Relaxed structures: amorphous SiO2/HfO2 with an oxide layer of 75% Ti and 25% Ra

Each slab has the added oxide between SiO2 below and HfO2 above. Learned potentials melted, quenched and relaxed it. DFT then relaxed only its middle, for up to 12 steps.

A slab (Hf24O110Ra2Si24Ti6), relaxed in r2SCAN:
166
Lattice="10.5 0 0 0 10.5 0 0 0 29" pbc="T T F"
O 0.666 5.363 5.096
O 9.705 2.914 5.178
O 4.953 0.424 5.536
O 2.442 7.147 5.465
O 10.183 0.298 5.605
O 7.594 1.298 5.616
O 0.193 8.203 5.702
O 2.316 9.972 5.703
Si 10.303 4.247 5.911
O 4.221 5.457 5.944
Si 0.956 6.766 5.919
Si 9.18 1.547 5.954
O 5.508 2.968 6.072
Si 6.073 1.426 6.218
O 6.653 5.391 6.209
O 4.506 8.368 6.164
Si 0.749 9.684 6.168
Si 3.874 9.891 6.239
O 9.153 5.271 6.37
Si 3.725 6.947 6.402
Si 5.353 4.503 6.589
O 0.578 3.699 7.233
Si 7.882 5.614 7.215
O 0.909 6.389 7.518
O 9.308 1.839 7.553
O 6.154 0.969 7.784
O 0.769 9.697 7.801
O 3.804 10.355 7.803
O 7.91 7.113 7.865
O 3.369 6.848 7.998
O 5.13 4.514 8.21
Si 10.492 2.656 8.328
O 7.689 4.542 8.436
O 1.204 1.643 8.706
Si 2.011 6.292 8.704
Si 4.909 0.551 8.753
Si 0.855 0.123 9.127
Si 6.304 4.664 9.303
Si 7.306 7.364 9.326
O 4.391 1.945 9.382
O 9.823 3.413 9.541
O 2.222 4.874 9.493
O 6.318 6.257 9.825
O 1.658 7.282 9.895
O 9.97 0.39 9.969
O 1.998 10.074 10.097
O 5.242 10.105 10.053
O 7.624 8.591 10.207
O 6.042 3.712 10.524
O 10.087 8.357 10.665
Si 4.814 2.659 10.784
Si 9.846 3.585 11.136
Si 2.319 4.466 11.109
O 3.512 3.395 11.295
Si 0.883 7.527 11.28
O 8.832 4.797 11.434
O 0.899 3.751 11.536
Si 8.732 8.636 11.485
Si 9.855 0.699 11.575
Si 2.033 10.051 11.73
Si 5.052 10.485 11.68
O 5.459 1.565 11.77
O 9.326 2.205 11.854
O 3.494 0.008 12.136
O 0.177 6.394 12.143
O 8.768 10.114 12.126
O 0.823 0.516 12.233
O 2.516 5.648 12.161
O 1.732 8.543 12.21
O 8.445 7.443 12.486
O 5.862 9.564 12.684
Si 8.81 5.808 12.755
O 7.294 5.523 13.362
Ti 1.272 5.374 13.691
O 9.779 5.23 13.947
O 1.965 3.808 14.289
Ti 5.898 9.525 14.616
O 4.46 7.13 14.653
O 1.732 6.665 14.828
Hf 6.243 6.143 14.905
O 5.829 3.241 15.045
O 6.933 8.026 15.027
O 6.767 0.491 15.092
Ra 8.643 2.944 15.227
O 4.38 10.23 15.392
Ti 5.188 1.765 15.638
Ra 9.71 7.785 15.602
O 10.406 10.27 15.611
Ti 3.293 6.875 15.97
O 3.401 1.986 16.171
Ti 2.045 3.435 16.151
O 0.396 4.397 16.188
O 7.49 5.431 16.191
O 3.264 5.016 16.387
O 3.1 8.314 17.068
O 1.036 2.054 17.224
Hf 10.463 0.296 17.405
O 5.624 1.345 17.44
O 5.077 6.462 17.416
Hf 3.678 10.348 17.425
O 8.623 1.303 17.552
O 5.471 9.3 17.719
O 8.789 9.237 17.765
O 8.775 3.862 17.86
O 5.38 4.006 17.97
Hf 0.103 4.991 18.031
O 1.117 6.719 17.974
O 2.067 4.059 18.13
Hf 7.157 5.168 18.147
O 1.723 9.976 18.068
Hf 7.131 10.474 18.1
O 9.051 6.348 18.197
Ti 3.805 5.042 18.283
O 3.533 1.346 18.962
Hf 5.196 7.798 19.129
Hf 1.92 8.139 19.101
Hf 1.744 2.344 19.278
Hf 5.299 2.473 19.297
Hf 8.811 2.453 19.32
Hf 8.714 7.937 19.332
O 3.517 6.533 19.366
O 6.896 6.697 19.403
O 0.013 1.291 19.477
O 7.038 1.297 19.593
O 3.679 9.134 19.69
O 7.063 9.161 19.731
O 3.713 3.788 19.82
O 7.108 3.825 19.786
O 0.073 3.856 19.757
O 0.059 8.72 19.768
O 1.827 2.642 21.419
O 5.33 2.639 21.414
O 8.829 2.643 21.413
O 1.836 7.892 21.401
O 5.33 7.891 21.411
O 8.829 7.893 21.404
O 1.835 5.167 21.603
O 5.333 5.167 21.604
O 8.833 5.17 21.602
O 1.834 10.422 21.597
O 5.335 10.418 21.61
O 8.832 10.421 21.605
Hf 0.082 4.055 21.898
Hf 3.584 4.052 21.897
Hf 7.083 4.053 21.893
Hf 0.083 9.308 21.883
Hf 3.582 9.304 21.889
Hf 7.083 9.305 21.895
Hf 1.832 1.387 22.999
Hf 5.334 1.39 22.999
Hf 8.833 1.392 22.997
Hf 1.836 6.644 22.987
Hf 5.334 6.638 22.994
Hf 8.834 6.643 22.989
O 0.085 0.244 23.415
O 3.579 0.241 23.418
O 7.086 0.242 23.425
O 0.076 2.688 23.375
O 3.582 2.684 23.373
O 7.081 2.684 23.368
O 0.085 5.498 23.417
O 3.585 5.494 23.419
O 7.084 5.492 23.418
O 0.084 7.939 23.354
O 3.577 7.936 23.364
O 7.086 7.933 23.367

A slab (Hf24O110Ra2Si24Ti6), relaxed in r2SCAN:
166
Lattice="10.5 0 0 0 10.5 0 0 0 29" pbc="T T F"
O 9.567 7.525 5.119
O 6.724 8.22 5.097
O 1.742 6.793 5.574
O 4.538 7.1 5.618
Si 8.147 7.855 5.887
Si 5.357 8.448 6.036
Si 0.199 6.823 6.097
O 7.968 3.675 6.267
O 10.166 5.298 6.346
Si 3.17 6.574 6.347
O 4.016 9.436 6.378
O 5.403 3.307 6.547
O 6.979 1.038 6.559
O 3.407 5.007 6.598
O 7.877 6.436 6.731
O 8.493 9.266 6.669
Si 6.842 2.643 6.895
Si 8.683 5.002 6.953
O 6.141 8.973 7.393
Si 7.304 10.127 7.38
Si 4.506 4.257 7.514
O 0.11 7.643 7.499
O 3.148 7.397 7.751
Si 3.329 9.028 7.826
O 1.824 9.548 8.076
O 5.345 5.358 8.427
O 6.963 2.756 8.505
O 3.683 3.305 8.525
O 8.854 4.557 8.526
Si 0.592 8.653 8.663
O 7.638 0.006 8.907
O 4.172 9.455 9.142
O 10.077 9.801 9.146
O 9.391 1.949 9.152
Si 7.774 1.618 9.366
O 2.618 5.558 9.845
Si 10.273 0.695 9.967
Si 3.285 4.074 10.017
Si 8.573 5.022 10.031
Si 5.564 5.622 9.994
O 0.907 7.86 10.037
O 9.501 6.273 10.33
O 5.144 7.158 10.265
O 1.339 0.784 10.433
O 7.096 5.518 10.371
Si 4.551 8.644 10.483
O 4.744 4.407 10.702
O 7.143 1.706 10.826
O 8.899 3.828 11.048
O 2.287 3.413 11.131
Si 10.329 7.327 11.155
O 3.139 8.421 11.229
Ti 2.542 6.717 11.315
O 5.498 9.541 11.422
O 9.623 0.493 11.458
O 9.325 8.401 11.777
O 3.523 0.611 11.915
Si 1.917 0.558 11.975
O 0.865 6.673 12.209
Si 7.23 1.365 12.393
O 3.635 6.118 12.54
Si 9.143 9.83 12.505
Si 4.821 10.429 12.61
Si 1.631 3.398 12.653
Si 8.977 3.81 12.669
O 7.624 10.324 12.705
O 1.427 1.819 12.886
O 0.092 3.931 12.927
O 5.701 1.306 12.956
O 1.443 9.879 12.972
O 8.186 2.449 13.134
O 8.298 5.08 13.388
O 2.528 4.164 13.745
O 5.482 4.482 13.998
O 4.621 9.624 13.974
O 9.63 9.705 14.035
Ti 3.922 5.428 14.239
Ti 6.87 5.652 14.544
O 5.45 6.885 14.646
Ra 0.34 6.197 14.891
O 8.202 7.294 14.987
Hf 1.101 10.414 14.953
O 2.989 6.918 15.058
Ti 4.218 8.242 15.294
O 2.119 1.764 15.467
Ra 4.831 2.014 15.494
Ti 8.635 8.875 15.583
O 10.259 1.26 15.7
O 2.831 9.572 15.877
O 7.08 4.75 16.046
O 7.134 9.802 16.031
Si 0.774 2.447 16.116
O 0.073 3.928 16.084
O 0.032 9.071 16.141
O 3.626 4.317 16.298
O 4.737 8.241 17.09
O 1.081 2.618 17.73
O 8.627 8.369 17.674
O 5.082 0.226 17.938
O 8.842 5.699 17.908
O 1.638 8.149 17.944
O 1.627 0.197 18
O 8.771 0.317 18.049
Ti 3.471 4.536 18.016
Hf 6.998 4.557 17.991
O 5.118 5.567 18.039
Hf 3.277 9.458 17.954
Hf 7.013 9.769 18.02
O 1.725 5.341 18.058
O 5.871 2.924 18.219
Hf 10.471 9.452 18.177
Hf 10.359 4.262 18.284
O 8.514 3.216 18.355
O 3.373 2.882 19.044
O 6.758 8.2 19.349
Hf 5.037 1.601 19.42
Hf 1.673 1.657 19.424
Hf 8.642 7.032 19.376
Hf 8.871 1.651 19.521
Hf 1.685 6.87 19.461
Hf 5.111 6.965 19.472
O 3.528 8.168 19.559
O 10.337 8.116 19.68
O 6.93 0.66 19.836
O 10.471 0.349 19.929
O 3.375 0.416 19.917
O 0.024 2.912 19.863
O 3.425 5.645 19.936
O 6.983 5.629 19.868
O 10.425 5.631 19.914
O 1.672 1.561 21.581
O 5.183 1.562 21.578
O 8.677 1.567 21.578
O 1.68 6.81 21.573
O 5.175 6.812 21.576
O 8.676 6.815 21.573
O 1.678 4.281 21.769
O 5.176 4.283 21.766
O 8.677 4.288 21.773
O 1.675 9.533 21.771
O 5.176 9.534 21.775
O 8.675 9.538 21.77
Hf 3.426 0.147 22.061
Hf 6.926 0.153 22.063
Hf 10.425 0.153 22.062
Hf 3.427 5.399 22.056
Hf 6.926 5.401 22.056
Hf 10.428 5.399 22.056
Hf 1.676 2.814 23.164
Hf 5.177 2.815 23.16
Hf 8.676 2.815 23.165
Hf 1.675 8.06 23.159
Hf 5.175 8.062 23.162
Hf 8.675 8.065 23.158
O 3.428 1.518 23.531
O 6.93 1.52 23.538
O 10.424 1.519 23.539
O 3.426 6.766 23.531
O 6.925 6.769 23.53
O 10.428 6.769 23.527
O 3.427 3.96 23.587
O 6.924 3.963 23.585
O 10.427 3.962 23.588
O 3.423 9.209 23.59
O 6.926 9.211 23.588
O 10.424 9.21 23.586

A slab (Hf24O110Ra2Si24Ti6), relaxed in r2SCAN:
166
Lattice="10.5 0 0 0 10.5 0 0 0 29" pbc="T T F"
O 8.241 4.316 5.104
O 5.349 4.508 5.236
O 0.232 5.026 5.223
O 10.277 2.437 5.625
O 2.716 5.594 5.637
O 0.695 7.567 5.693
Si 9.689 3.949 5.809
Si 6.854 4.629 5.918
O 0.072 10.287 5.872
Si 1.188 6.043 6.041
O 8.18 1.117 6.066
O 2.595 9.152 6.052
Si 3.985 4.705 6.162
O 5.634 1.477 6.285
Si 9.772 1.103 6.424
O 3.477 3.138 6.4
O 6.851 6.189 6.428
Si 0.996 9.025 6.36
O 5.046 8.304 6.865
Si 7.044 1.832 6.98
Si 4.295 1.884 7.098
O 6.988 3.467 7.07
Si 3.743 9.258 7.201
O 3.729 0.395 7.415
O 9.613 4.097 7.436
O 4.532 5.652 7.412
Si 5.669 6.847 7.368
O 0.929 5.877 7.652
O 0.747 9.041 7.971
O 9.845 1.242 8.075
O 7.288 1.22 8.476
O 4.702 2.615 8.482
Si 10.188 5.199 8.475
O 3.22 8.6 8.595
O 8.946 6.193 8.759
O 6.398 7.083 8.793
Si 1.718 8.775 9.226
Si 8.737 1.226 9.253
Si 7.608 6.447 9.641
O 0.403 4.993 9.93
Si 4.702 2.254 10.062
O 7.167 4.989 10.137
O 1.202 7.554 10.145
O 1.631 10.154 10.063
O 8.95 2.518 10.207
O 8.936 10.434 10.242
O 4.42 0.741 10.541
O 3.581 3.283 10.602
O 6.117 2.662 10.726
Si 1.2 6.094 10.872
O 7.742 7.449 10.907
O 2.802 5.75 10.985
Si 6.617 4.074 11.323
O 5.77 9.242 11.501
Si 3.696 4.551 11.579
Si 1.745 10.35 11.655
Si 9.122 2.747 11.82
Si 9.254 10.322 11.833
O 5.28 4.819 11.94
Si 4.586 10.296 11.874
Si 7.019 8.355 12.04
O 1.922 1.374 12.098
O 3.114 9.567 12.107
O 0.085 3.22 12.197
O 0.273 9.857 12.238
O 7.877 3.716 12.298
O 0.481 6.139 12.329
O 8.944 1.263 12.538
O 8.238 9.314 12.587
O 2.974 4.104 12.951
O 4.941 0.623 13.223
Ti 1.673 2.824 13.191
O 6.5 7.506 13.295
Ti 0.393 6.037 14.196
O 0.783 4.114 14.37
O 1.751 7.077 14.524
O 2.71 2.039 14.592
Ti 4.156 0.932 14.9
O 9.207 6.665 14.907
Ti 5.924 7.433 15.028
O 4.216 7.175 15.216
O 3.552 9.81 15.423
Ra 9.147 10.196 15.479
O 8.686 4.224 15.648
Ra 3.672 4.491 15.592
O 6.623 5.807 15.661
Ti 2.57 8.277 15.777
Si 8.264 5.783 15.919
O 5.257 1.839 16.023
Ti 10.38 3.7 16.014
O 6.634 8.749 16.054
O 0.288 1.977 16.218
O 0.959 9.014 16.2
O 0.737 5.382 16.332
O 8.216 6.285 17.49
O 2.712 7.674 17.558
O 7.434 0.331 17.744
O 2.166 3.606 17.902
O 4.894 3.868 17.933
O 10.139 0.115 18.03
O 4.895 0.164 18.027
O 2.179 0.263 18.008
O 7.369 3.61 17.964
O 10.136 3.712 18.024
O 5.371 7.175 18.026
Hf 6.178 9.133 18.011
Hf 6.105 1.954 18.054
O 0.073 7.205 18.234
Hf 0.972 1.866 18.272
Hf 0.936 5.357 18.322
Hf 6.328 5.362 18.337
Hf 1.043 9.023 18.293
O 7.76 8.746 19.215
Hf 3.785 7.295 19.422
Hf 3.548 0.222 19.525
Hf 8.758 0.157 19.463
Hf 8.72 3.59 19.53
Hf 3.567 3.705 19.476
O 2.558 5.605 19.472
Hf 8.989 7.112 19.476
O 7.63 1.864 19.714
O 2.429 1.983 19.798
O 4.96 2.015 19.821
O 7.681 5.454 19.812
O 2.484 8.907 19.765
O 10.176 1.921 19.903
O 5.035 8.96 19.91
O 5.008 5.446 19.954
O 10.21 5.358 19.97
O 10.17 8.962 19.981
O 3.825 0.189 21.6
O 9.075 0.191 21.602
O 3.827 3.695 21.601
O 9.076 3.689 21.602
O 3.826 7.19 21.601
O 9.075 7.193 21.601
O 1.102 0.189 21.798
O 6.356 0.191 21.798
O 1.106 3.69 21.797
O 6.355 3.69 21.799
O 1.104 7.186 21.798
O 6.355 7.192 21.796
Hf 5.243 1.94 22.082
Hf 10.491 1.94 22.084
Hf 5.241 5.441 22.084
Hf 10.491 5.438 22.084
Hf 5.241 8.941 22.083
Hf 10.49 8.937 22.083
Hf 2.577 0.188 23.185
Hf 7.829 0.19 23.189
Hf 2.579 3.689 23.188
Hf 7.829 3.69 23.188
Hf 2.578 7.187 23.188
Hf 7.827 7.191 23.186
O 1.434 1.94 23.61
O 3.875 1.942 23.553
O 6.683 1.94 23.613
O 9.126 1.943 23.559
O 1.432 5.438 23.614
O 3.875 5.443 23.56
O 6.681 5.442 23.611
O 9.123 5.441 23.556
O 1.434 8.938 23.608
O 3.876 8.94 23.558
O 6.684 8.943 23.61
O 9.126 8.94 23.56

A slab (Hf24O110Ra2Si24Ti6), relaxed in r2SCAN:
166
Lattice="10.5 0 0 0 10.5 0 0 0 29" pbc="T T F"
O 6.974 1.133 5.087
O 1.548 0.157 5.311
O 4.211 0.313 5.268
O 9.504 0.503 5.277
O 8.792 3.213 5.277
Si 8.408 1.641 5.676
O 10.424 8.464 5.805
Si 5.689 0.572 5.938
O 9.564 5.928 5.925
Si 2.854 0.858 5.984
Si 0.152 10.073 5.971
O 3.076 2.492 6.059
Si 8.686 4.574 6.222
O 7.142 5.053 6.204
O 6.045 9.573 6.432
Si 9.586 7.378 6.702
O 4.683 4.481 6.821
O 8.088 7.968 6.802
O 5.433 1.809 6.974
Si 4.251 2.934 7.12
O 8.391 1.663 7.311
Si 5.97 5.375 7.268
O 5.741 6.997 7.347
Si 6.633 8.383 7.345
O 2.651 0.529 7.594
O 0.504 2.255 7.649
O 0.215 10.229 7.606
O 9.149 4.119 7.716
Si 9.465 2.589 8.113
Si 1.196 0.878 8.228
O 10.138 7.206 8.236
O 3.826 2.789 8.66
O 6.43 4.784 8.704
O 6.766 9.087 8.787
O 1.662 1.372 9.702
O 9.305 2.533 9.73
Si 10.293 7.296 9.793
Si 2.792 2.553 9.895
O 5.471 0.307 10.178
O 2.107 3.981 10.164
O 0.653 8.618 10.166
Si 6.092 9.311 10.241
Si 6.364 4.537 10.311
O 8.789 7.494 10.347
O 0.443 5.965 10.421
O 6.012 2.965 10.555
O 4.983 8.181 10.613
O 2.946 6.524 10.663
O 9.813 0.332 10.823
Si 1.849 5.375 10.94
O 5.261 5.521 10.977
Si 5.245 1.642 11.074
O 7.742 4.886 11.077
Si 9.543 1.89 11.206
O 3.665 2.019 11.161
Si 4.389 6.841 11.326
Si 0.271 9.641 11.36
O 7.191 9.212 11.461
Si 8.409 8.169 11.76
O 1.627 10.149 12.005
O 8.206 2.06 12.139
O 0.28 2.415 12.125
O 9.761 8.829 12.38
O 5.754 1.175 12.547
O 1.859 5.039 12.538
Si 8.142 5.355 12.596
O 7.974 6.994 12.753
O 9.622 4.794 12.881
O 4.239 7.048 12.94
Si 7.161 1.551 13.27
Ti 1.747 0.877 13.387
Ti 0.692 3.915 13.384
O 7.098 4.905 13.699
O 7.818 0.234 14.001
O 1.912 2.568 14.046
O 3.212 0.332 14.233
O 4.421 4.171 14.288
O 0.3 0.184 14.352
O 6.757 2.46 14.526
Ti 3.92 5.896 14.47
Ra 5.449 9.24 14.698
Ti 6.124 4.123 15.013
Ti 9.269 0.811 15.072
O 0.558 4.641 15.141
O 9.452 2.624 15.216
O 5.332 6.332 15.509
O 2.591 6.225 15.65
Ti 3.248 1.702 15.769
Si 9.842 3.979 16.001
Ra 0.89 8.492 16.028
O 4.905 0.883 16.324
O 2.738 3.319 16.322
O 8.694 5.069 16.266
O 2.097 0.606 16.595
O 9.136 10.469 16.599
O 6.06 4.206 16.8
Hf 1.908 4.913 17.195
O 0.068 3.758 17.448
Hf 5.363 5.928 17.665
O 4.236 7.654 17.695
O 0.587 6.397 17.929
Hf 9.082 5.947 18.049
O 9.282 8.031 17.951
O 7.269 1.903 18.151
O 3.634 5.08 18.2
O 7.168 6.664 18.183
Hf 5.452 0.874 18.277
O 3.723 2.088 18.281
O 0.166 1.292 18.473
Hf 8.764 0.466 18.593
Hf 2.171 0.65 18.592
O 6.854 9.851 18.552
O 1.559 9.238 18.671
O 3.984 10.15 19.112
O 1.769 4.17 19.297
O 8.9 4.332 19.35
Hf 0.143 3.034 19.547
O 5.626 4.508 19.492
Hf 3.666 8.204 19.486
Hf 3.736 3.539 19.635
Hf 0.191 8.055 19.574
Hf 7.438 8.192 19.559
Hf 7.18 3.266 19.685
O 9.133 9.544 19.92
O 5.516 1.948 20.105
O 9.018 6.884 20.139
O 5.495 7.448 20.074
O 1.957 1.862 20.189
O 8.87 1.878 20.152
O 2.011 7.179 20.151
O 0.233 3.08 21.76
O 3.726 3.08 21.757
O 7.237 3.078 21.76
O 0.232 8.328 21.753
O 3.729 8.328 21.752
O 7.237 8.328 21.754
O 7.234 0.55 21.949
O 7.23 5.798 21.948
O 0.23 0.552 21.954
O 3.728 0.551 21.952
O 0.229 5.799 21.953
O 3.732 5.8 21.952
Hf 1.979 1.667 22.243
Hf 5.481 1.664 22.236
Hf 8.982 1.669 22.241
Hf 1.979 6.914 22.234
Hf 5.482 6.915 22.237
Hf 8.981 6.916 22.235
Hf 0.23 4.329 23.346
Hf 3.729 4.328 23.344
Hf 7.23 4.331 23.343
Hf 0.23 9.576 23.34
Hf 3.729 9.575 23.339
Hf 7.232 9.579 23.339
O 1.982 3.032 23.72
O 5.477 3.033 23.708
O 8.985 3.034 23.718
O 1.983 8.279 23.709
O 5.481 8.283 23.707
O 8.983 8.282 23.71
O 1.979 0.222 23.77
O 5.481 0.224 23.762
O 8.98 0.226 23.768
O 1.979 5.476 23.767
O 5.482 5.476 23.77
O 8.976 5.477 23.767

A slab (Hf24O110Ra2Si24Ti6), relaxed in r2SCAN:
166
Lattice="10.5 0 0 0 10.5 0 0 0 29" pbc="T T F"
O 3.003 5.303 5.111
O 2.218 7.992 5.145
O 0.328 6.162 5.344
O 0.389 10.054 5.381
Si 1.937 6.441 5.649
O 3.007 0.001 5.674
O 3.948 2.685 5.665
O 8.006 0.011 5.803
O 5.602 4.932 5.891
O 9.13 8.247 5.87
Si 1.809 9.397 5.907
Si 4.059 4.326 5.957
O 8.254 5.712 6.109
Si 9.542 6.713 6.222
Si 9.46 9.825 6.165
Si 3.913 1.186 6.384
O 5.473 0.71 6.54
Si 6.841 5.403 6.889
Si 6.946 0.243 7.046
O 2.064 6.485 7.275
O 3.537 4.511 7.438
O 1.465 8.93 7.47
O 6.519 6.773 7.712
O 10.076 6.903 7.749
O 9.767 10.467 7.655
O 3.166 1.264 7.829
O 7.048 4.171 7.944
O 6.835 9.361 7.916
O 7.665 1.368 7.997
Si 1.074 7.456 8.11
Si 9.141 1.09 8.671
Si 6.793 7.977 8.771
O 10.055 2.446 8.907
Si 3.084 4.442 8.972
O 1.507 4.104 9.209
Si 3.339 1.599 9.406
O 3.885 3.133 9.588
Si 7.26 4.217 9.612
O 3.312 5.854 9.698
O 1.309 7.357 9.669
O 8.095 7.796 9.7
O 5.559 8.365 9.735
Si 0.743 2.871 9.905
O 9.104 0.189 10.037
O 4.385 0.501 10.001
O 8.439 5.279 9.97
O 1.846 1.662 10.113
O 7.823 2.846 10.342
O 3.19 8.766 10.349
O 5.932 4.798 10.44
Si 2.758 7.196 10.504
Si 4.625 9.456 10.499
Si 8.366 6.653 10.819
O 10.409 3.292 11.244
Si 8.884 2.794 11.633
O 4.296 6.836 11.569
O 9.727 6.879 11.627
Si 9.198 10.331 11.603
Si 5.64 5.831 11.693
O 7.065 6.623 11.832
O 1.942 7.199 11.996
O 10.456 9.336 12.022
O 5.212 9.585 12.006
O 7.857 9.592 12.164
O 9.173 1.315 12.273
Si 0.38 7.761 12.358
O 8.156 3.724 12.724
Si 6.468 9.912 12.958
O 5.102 5.315 13.153
Ti 3.498 6.368 13.335
O 6.353 0.911 13.606
O 2.261 5.121 13.751
O 0.416 7.415 13.927
O 6.466 9.108 14.399
Ti 8.082 4.035 14.511
O 9.426 5.322 14.462
O 3.467 7.609 14.619
Ti 0.694 5.52 14.751
O 6.309 3.492 15.143
O 8.944 2.654 15.206
Ti 6.322 0.267 15.373
Ra 3.28 2.775 15.392
Ra 8.899 8.115 15.624
O 0.894 3.958 15.755
O 0.944 1.383 16.17
O 7.529 5.427 16.174
O 0.991 9.225 16.229
O 7.818 0.267 16.313
O 4.787 0.592 16.259
Si 6.112 4.612 16.282
O 4.641 5.265 16.309
O 1.072 6.427 16.317
Hf 2.432 7.952 16.295
Ti 10.248 2.67 16.452
Hf 0.987 0.028 17.773
O 3.034 9.311 17.751
O 6.207 4.115 17.869
O 9.77 4.119 17.9
O 9.738 1.538 18.023
O 2.817 6.793 18.044
O 9.603 9.496 18.015
O 2.747 1.358 18.136
O 2.721 4.222 18.115
O 9.637 6.688 18.126
O 6.252 9.485 18.076
O 6.242 6.629 18.241
Hf 0.975 5.433 18.349
Hf 4.547 0.235 18.362
Hf 7.949 0.185 18.422
O 6.251 1.568 18.367
Hf 4.452 5.392 18.438
Hf 7.976 5.434 18.411
O 1.077 9.216 19.508
Hf 2.67 2.732 19.626
Hf 2.792 8.146 19.633
Hf 6.24 8.106 19.623
Hf 9.752 8.131 19.587
Ti 6.21 2.823 19.687
Hf 9.759 2.777 19.663
O 7.871 3.9 19.742
O 4.634 3.894 19.804
O 0.927 4.009 19.818
O 7.985 9.19 19.882
O 4.479 9.252 19.861
O 1.019 6.692 19.984
O 4.447 1.45 20.087
O 8.098 1.417 20.096
O 0.954 1.501 20.066
O 4.421 6.684 20.064
O 8.015 6.664 20.071
O 2.739 2.597 21.737
O 6.236 2.598 21.734
O 9.737 2.599 21.734
O 2.739 7.845 21.721
O 6.242 7.848 21.72
O 9.745 7.845 21.718
O 2.74 0.07 21.925
O 6.239 0.072 21.929
O 9.742 0.072 21.922
O 2.742 5.315 21.92
O 6.24 5.318 21.913
O 9.741 5.318 21.918
Hf 0.991 1.186 22.216
Hf 4.489 1.187 22.221
Hf 7.991 1.187 22.218
Hf 0.992 6.433 22.201
Hf 4.491 6.434 22.199
Hf 7.991 6.436 22.199
Hf 2.741 3.85 23.319
Hf 6.24 3.854 23.314
Hf 9.739 3.851 23.316
Hf 2.74 9.094 23.309
Hf 6.241 9.096 23.31
Hf 9.742 9.094 23.306
O 0.986 2.552 23.691
O 4.492 2.555 23.694
O 7.988 2.557 23.69
O 0.991 4.995 23.734
O 4.492 5 23.735
O 7.987 5.001 23.733
O 0.99 7.797 23.677
O 4.494 7.802 23.672
O 7.993 7.803 23.672
O 0.99 10.239 23.738
O 4.487 10.242 23.744
O 7.993 10.243 23.739
